Relaxed structures: R-3m Bi(0001) on F-43m AgI(111)B

4 cells of Bi(0001) on 4 of AgI(111)B, with [11-20] along [10-1]; the film is strained by +1.8% and +1.8% in the plane and −2.3% along its normal. The learned potential PET-MAD placed the film on the substrate, for up to three pairs of terminations. DFT then relaxed up to 6 Å on each side of the interface, with the rest of the substrate held and the rest of the film rigid, and the same atoms of each slab alone.

The interface (24 Ag, 24 Bi and 24 I atoms), relaxed in r2SCAN+rVV10:
72
Lattice="9.2098 0 0 -4.6049 7.9759 0 0 0 44.8" pbc="T T F"
I 6.871 2.303 6.64
I 0.183 6.131 6.619
I 4.416 6.168 6.64
I 2.266 2.482 6.694
Ag 4.435 0.828 7.177
Ag 0.077 0.861 7.296
Ag -2.313 5.095 7.33
Ag 2.315 1.248 9.235
Ag 6.909 1.225 9.252
Ag -0.002 5.237 9.27
Ag 4.601 5.226 9.265
I 0 2.659 10.374
I 4.605 2.659 10.374
I -2.302 6.647 10.374
I 2.302 6.647 10.374
Ag 0 2.659 13.194
Ag 4.605 2.659 13.194
Ag -2.302 6.647 13.194
Ag 2.302 6.647 13.194
I 0 0 14.134
I 4.605 0 14.134
I -2.302 3.988 14.134
I 2.302 3.988 14.134
Ag 0 0 16.954
Ag 4.605 0 16.954
Ag -2.302 3.988 16.954
Ag 2.302 3.988 16.954
I 2.302 1.329 17.894
I 6.907 1.329 17.894
I 0 5.317 17.894
I 4.605 5.317 17.894
Ag 2.302 1.329 20.714
Ag 6.907 1.329 20.714
Ag 0 5.317 20.714
Ag 4.605 5.317 20.714
I 0.001 2.655 21.656
I 4.607 2.657 21.696
I -2.303 6.645 21.654
I 2.304 6.645 21.669
Ag -0.04 2.538 24.468
Ag 4.615 2.667 24.521
Ag 2.291 6.643 24.495
Ag -2.427 6.677 24.463
I 2.252 3.955 25.449
I -0.054 7.949 25.45
I -2.278 4.003 25.469
I 4.547 7.941 25.571
Ag 0.016 5.329 27.05
Bi 4.586 2.645 28.45
Bi -0.018 2.573 28.512
Bi -2.387 6.673 28.501
Bi 2.359 6.675 28.519
Bi 2.337 1.336 30.116
Bi 6.853 1.341 30.122
Bi 4.602 5.244 30.12
Bi -0.012 5.3 30.076
Bi 2.311 3.957 32.523
Bi 6.921 3.954 32.527
Bi 0.013 7.943 32.526
Bi 4.615 7.944 32.525
Bi 0.024 2.619 34.102
Bi 4.629 2.619 34.102
Bi -2.278 6.606 34.102
Bi 2.327 6.606 34.102
Bi 2.324 1.298 36.618
Bi 6.928 1.298 36.618
Bi 0.021 5.286 36.618
Bi 4.626 5.286 36.618
Bi -2.28 3.954 38.18
Bi 2.325 3.954 38.18
Bi -4.582 7.942 38.18
Bi 0.022 7.942 38.18

The slab of F-43m AgI(111)B alone (24 Ag and 24 I atoms), relaxed in r2SCAN+rVV10:
48
Lattice="9.2098 0 0 -4.6049 7.9759 0 0 0 33.6" pbc="T T F"
I 6.871 2.303 7.272
I 2.266 2.482 7.326
I 0.183 6.131 7.252
I 4.416 6.168 7.273
Ag 4.435 0.828 7.81
Ag 0.077 0.861 7.929
Ag -2.313 5.095 7.963
Ag 2.315 1.248 9.868
Ag 6.909 1.225 9.885
Ag -0.002 5.237 9.903
Ag 4.601 5.226 9.898
I 0 2.659 11.007
I 4.605 2.659 11.007
I -2.302 6.647 11.007
I 2.302 6.647 11.007
Ag 0 2.659 13.827
Ag 4.605 2.659 13.827
Ag -2.302 6.647 13.827
Ag 2.302 6.647 13.827
I 0 0 14.767
I 4.605 0 14.767
I -2.302 3.988 14.767
I 2.302 3.988 14.767
Ag 0 0 17.586
Ag 4.605 0 17.586
Ag -2.302 3.988 17.586
Ag 2.302 3.988 17.586
I 2.302 1.329 18.526
I 6.907 1.329 18.526
I 0 5.317 18.526
I 4.605 5.317 18.526
Ag 2.302 1.329 21.346
Ag 6.907 1.329 21.346
Ag 0 5.317 21.346
Ag 4.605 5.317 21.346
I 4.604 2.659 22.226
I 0.001 2.649 22.298
I -2.311 6.651 22.303
I 2.311 6.65 22.291
Ag -0.098 5.329 24.534
Ag 4.455 2.693 25.062
Ag -0.07 2.516 25.171
Ag -2.544 6.701 25.177
Ag 2.325 6.773 25.153
I 4.493 0.015 25.991
I 2.188 4.04 26.042
I 6.817 3.971 25.995
I 9.119 0.008 26.348

The strained slab of R-3m Bi(0001) alone (24 Bi atoms), relaxed in r2SCAN+rVV10:
24
Lattice="9.2098 0 0 -4.6049 7.9759 0 0 0 23.04" pbc="T T F"
Bi -0.035 2.655 6.678
Bi 4.569 2.655 6.679
Bi -2.338 6.643 6.679
Bi 2.267 6.643 6.678
Bi 2.275 1.321 8.274
Bi 6.88 1.321 8.273
Bi -0.028 5.309 8.274
Bi 4.577 5.309 8.273
Bi 2.284 3.97 10.709
Bi 6.889 3.97 10.709
Bi -0.019 7.958 10.709
Bi 4.586 7.958 10.709
Bi -0.01 2.636 12.28
Bi 4.595 2.636 12.28
Bi -2.312 6.624 12.28
Bi 2.292 6.624 12.28
Bi 2.289 1.315 14.797
Bi 6.894 1.315 14.797
Bi -0.013 5.303 14.797
Bi 4.592 5.303 14.797
Bi 2.291 3.971 16.358
Bi 6.896 3.971 16.358
Bi -0.012 7.959 16.358
Bi 4.593 7.959 16.358

The interface (24 Ag, 24 Bi and 24 I atoms), relaxed in r2SCAN+rVV10:
72
Lattice="9.2098 0 0 -4.6049 7.9759 0 0 0 48" pbc="T T F"
I -0.643 5.517 7.004
Ag 0.673 6.465 9.029
I 4.343 3.418 10.76
I -2.132 7.249 10.78
I 2.329 7.586 10.829
I -0.057 3.746 10.862
Ag 1.876 1.879 11.255
Ag 6.828 2.365 11.479
Ag 4.642 6.099 11.525
Ag 0 2.659 13.537
Ag 4.605 2.659 13.537
Ag -2.302 6.647 13.537
Ag 2.302 6.647 13.537
I 0 0 14.477
I 4.605 0 14.477
I -2.302 3.988 14.477
I 2.302 3.988 14.477
Ag 0 0 17.297
Ag 4.605 0 17.297
Ag -2.302 3.988 17.297
Ag 2.302 3.988 17.297
I 2.302 1.329 18.237
I 6.907 1.329 18.237
I 0 5.317 18.237
I 4.605 5.317 18.237
Ag 2.302 1.329 21.056
Ag 6.907 1.329 21.056
Ag 0 5.317 21.056
Ag 4.605 5.317 21.056
I 0 2.659 21.996
I 4.605 2.659 21.996
I -2.302 6.647 21.996
I 2.302 6.647 21.996
Ag -0.085 2.688 24.817
Ag 2.199 6.618 24.814
Ag -2.248 6.677 24.812
Ag 4.574 2.668 24.917
I 4.569 7.958 25.498
I 2.199 3.997 25.789
I -2.296 4.057 25.816
I -0.008 7.938 25.885
Ag 9.166 0 28.368
Ag -1.36 4.245 28.594
Ag 1.518 4.463 28.592
Ag -0.145 6.819 28.61
I 2.354 1.377 28.927
I 6.812 1.445 28.926
I 4.512 5.222 28.923
Bi -2.232 4.141 31.405
Bi 2.147 4.092 31.44
Bi -0.035 7.888 31.377
Bi 9.16 0.059 31.461
Bi 4.604 2.682 32.776
Bi -0.049 2.699 33.049
Bi -2.317 6.719 33.043
Bi 2.277 6.689 33.046
Bi 2.236 1.421 35.383
Bi 6.814 1.415 35.376
Bi -0.07 5.389 35.404
Bi 4.519 5.377 35.385
Bi 4.557 0.058 36.976
Bi 9.162 0.058 36.976
Bi 2.255 4.046 36.976
Bi 6.86 4.046 36.976
Bi -0.051 2.726 39.493
Bi 4.554 2.726 39.493
Bi -2.354 6.714 39.493
Bi 2.251 6.714 39.493
Bi 2.253 1.394 41.054
Bi 6.858 1.394 41.054
Bi -0.05 5.381 41.054
Bi 4.555 5.381 41.054

The slab of F-43m AgI(111)B alone (24 Ag and 24 I atoms), relaxed in r2SCAN+rVV10:
48
Lattice="9.2098 0 0 -4.6049 7.9759 0 0 0 35.84" pbc="T T F"
I -0.643 5.517 6.594
Ag 0.673 6.465 8.618
I 4.343 3.418 10.35
I -2.132 7.249 10.369
I 2.329 7.586 10.418
I -0.057 3.746 10.452
Ag 1.876 1.879 10.845
Ag 6.828 2.365 11.068
Ag 4.642 6.099 11.114
Ag 0 2.659 13.126
Ag 4.605 2.659 13.126
Ag -2.302 6.647 13.126
Ag 2.302 6.647 13.126
I 0 0 14.066
I 4.605 0 14.066
I -2.302 3.988 14.066
I 2.302 3.988 14.066
Ag 0 0 16.886
Ag 4.605 0 16.886
Ag -2.302 3.988 16.886
Ag 2.302 3.988 16.886
I 2.302 1.329 17.826
I 6.907 1.329 17.826
I 0 5.317 17.826
I 4.605 5.317 17.826
Ag 2.302 1.329 20.646
Ag 6.907 1.329 20.646
Ag 0 5.317 20.646
Ag 4.605 5.317 20.646
I 0 2.659 21.586
I 4.605 2.659 21.586
I -2.302 6.647 21.586
I 2.302 6.647 21.586
Ag 4.549 2.639 24.397
Ag -0.186 2.7 24.405
Ag 2.273 6.479 24.405
Ag -2.203 6.727 24.409
I 4.573 7.955 25.169
I 2.205 3.867 25.416
I 6.798 4.071 25.401
I 0.09 7.972 25.429
Ag 9.161 0.015 27.945
Ag 1.258 4.199 28.072
Ag -1.669 4.751 28.051
Ag 0.282 7.001 28.101
I -0.542 2.505 29.236
I 2.659 6.293 29.24
I -2.245 7.146 29.23
